LaPdAuInSn (I212121)

LaPdAuInSn was modelled from LaPdAuSn2 (P4/nmm; itself a constructed crystal) by replacing 50% of the Sn by In in an ordered pattern.

The geometry is from r2SCAN (VASP, 450 eV cutoff) under symmetry constraints. Single-point runs followed with mTASK (VASP). Values from PBEsol (VASP) and the machine-learned potential PET-OMat-S follow a separate relaxation.

Computing times, on virtual CPUs of a shared Intel Xeon server
Method | k-points | One run
r2SCAN (VASP) | 5×5×5 | not given
r2SCAN (GPAW) | 5×5×5 | 4.2 h on 8 CPUs
PBEsol (VASP) | 5×5×5 | not given
mTASK (VASP) | 5×5×5 | not given
PET-OMat-S | n/a | under 1 s on 1 CPU
One run is the wall time to compute the 20-atom cell from scratch, at fixed geometry with those k-points, plus any analysis of its bands, orbitals and charges, which differs between methods.

mTASK is a more strongly nonlocal form of the meta-GGA TASK, made for the gaps of low-dimensional materials. The density of states is a broadened average over interpolated bands, and can be 20% or more from the value at the Fermi level itself.

data_LaPdAuInSn
_symmetry_space_group_name_H-M 'I212121'
_symmetry_Int_Tables_number 24
_cell_length_a 6.603
_cell_length_b 6.641
_cell_length_c 21.465
_cell_angle_alpha 90
_cell_angle_beta 90
_cell_angle_gamma 90
loop_
_atom_site_label
_atom_site_fract_x
_atom_site_fract_y
_atom_site_fract_z
Pd1 0 0.25 0.8126
Pd2 0 0.25 0.3092
In1 0.747 0 0.25
Sn1 0.2532 0 0.25
In2 0 0.25 0.9339
Sn2 0 0.25 0.4289
La1 0 0.25 0.6224
La2 0 0.25 0.1205
Au1 0.25 0.5067 0
Au2 0.25 0.9926 0

Method | Formation energy (eV/atom) | Volume per atom (Å³) | Density of states within 0.4 eV of E_F (states/eV per atom)
r2SCAN | −0.770 | 23.53 | 0.48
PBEsol | −0.712 | 22.86 | 0.52
PET-OMat-S | −0.694 | 24.03 | n/a
mTASK | n/a | n/a | 0.41

It has no band gap in r2SCAN.

At 0 K, PET-OMat-S finds a vibration that is very soft or unstable. Its r2SCAN energy of mixing from LaPdAuSn2 and LaPdAuIn2 in the P4/nmm structure is −12 meV/atom.